Relaxed crystal structures

Hf4AuC2N (R-3m), relaxed in r2SCAN:
{"group": "R-3m", "cell": {"a": 3.263, "c": 36.946}, "sites": [["Hf", "6c", 0, 0, 0.1303], ["Hf", "6c", 0, 0, 0.3938], ["Au", "3a", 0, 0, 0], ["C", "6c", 0, 0, 0.2386], ["N", "3b", 0, 0, 0.5]]}

Hf4AlC2N (P63/mmc), relaxed in r2SCAN:
{"group": "P6_3/mmc", "cell": {"a": 3.249, "c": 24.906}, "sites": [["Hf", "4e", 0, 0, 0.1572], ["Hf", "4f", "1/3", "2/3", 0.0543], ["Al", "2c", "1/3", "2/3", 0.25], ["C", "4f", "1/3", "2/3", 0.6067], ["N", "2a", 0, 0, 0]]}

Hf4AlC2N (P63mc), relaxed in r2SCAN:
{"group": "P6_3mc", "cell": {"a": 3.258, "c": 24.726}, "sites": [["Hf", "2a", 0, 0, 0.157], ["Hf", "2a", 0, 0, 0.8417], ["Hf", "2b", "1/3", "2/3", 0.052], ["Hf", "2b", "1/3", "2/3", 0.447], ["Al", "2b", "1/3", "2/3", 0.2479], ["C", "2a", 0, 0, 0.0008], ["C", "2b", "1/3", "2/3", 0.8899], ["N", "2b", "1/3", "2/3", 0.6079]]}
